Relaxed point defects in Co2Si (Pnma)

Each is one defect in a periodic cell, named by the atoms that it adds and removes. Nearby atoms may have rearranged, and its site needn't be the most stable one. Unless it was free, the lattice is the bulk crystal's, which may come from another functional.

One interstitial Cl atom (ClCo48Si24, net moment 38.5 μB), relaxed in r2SCAN with the lattice free:
73
Lattice="0.0454 11.234 0.0305 -4.86 -7.5284 -7.0196 -0.0785 15.017 14.1358" pbc="T T T"
Co -4.676 -2.935 -5.53
Co -4.671 4.631 -5.474
Co -4.656 0.912 -5.345
Si -3.425 2.865 -4.357
Si -3.481 6.466 -4.238
Si -4.152 -0.719 -3.511
Co -4.14 -2.895 -3.053
Co -3.984 4.628 -3.028
Co -3.763 1.241 -2.819
Co -2.56 6.55 -1.977
Co -2.602 -0.982 -1.852
Co -2.53 2.959 -1.854
Si -3.851 4.697 -0.66
Si -3.826 8.386 -0.682
Si -4.023 0.914 -0.547
Co -1.692 0.922 -0.46
Co -1.538 4.698 -0.474
Co -1.526 8.42 -0.374
Co -3.272 2.78 0.498
Co -3.11 6.546 0.517
Co -3.273 10.266 0.527
Si -0.765 6.552 0.637
Si -0.951 2.771 0.655
Si -0.957 10.295 0.77
Co -4.691 4.667 1.562
Co -4.67 8.412 1.603
Co -4.718 12.139 1.675
Co -2.296 4.529 1.87
Co -2.249 8.478 2.047
Co -2.254 12.122 2.011
Si -3.535 6.579 2.788
Co -1.262 6.362 2.888
Si -3.432 10.291 2.859
Si -3.44 13.987 2.857
Co -0.894 14.023 3.063
Co -0.815 10.296 3.157
Co -4.035 4.681 3.956
Co -4.053 8.428 4.017
Co -4.013 12.14 4.039
Si -1.552 4.628 4.34
Si -1.366 8.4 4.283
Si -1.431 12.153 4.312
Co -2.663 6.569 5.083
Co -2.603 10.276 5.127
Co -2.599 14.009 5.063
Co -0.119 14.033 5.421
Co -0.228 6.574 5.516
Co -0.175 10.372 5.579
Si -3.925 8.415 6.34
Si -3.91 12.122 6.327
Si -3.909 15.963 6.312
Co -1.617 8.423 6.613
Co -1.597 12.213 6.64
Co -1.568 15.921 6.648
Co -3.35 14.066 7.315
Co -3.309 10.263 7.512
Co -3.297 17.79 7.507
Si -0.658 14.075 7.598
Si -1.002 10.294 7.769
Si -0.993 17.809 7.842
Co -2.286 11.935 9.074
Co -2.248 16.098 9.083
Co -2.287 19.697 9.071
Cl -2.72 13.98 9.218
Co -0.861 14.043 10.163
Co -0.87 17.821 10.201
Co -0.835 21.574 10.156
Si -1.43 19.734 11.312
Si -1.451 12.192 11.441
Si -1.436 15.938 11.397
Co -0.19 21.58 12.508
Co -0.259 14.093 12.57
Co -0.208 17.789 12.572
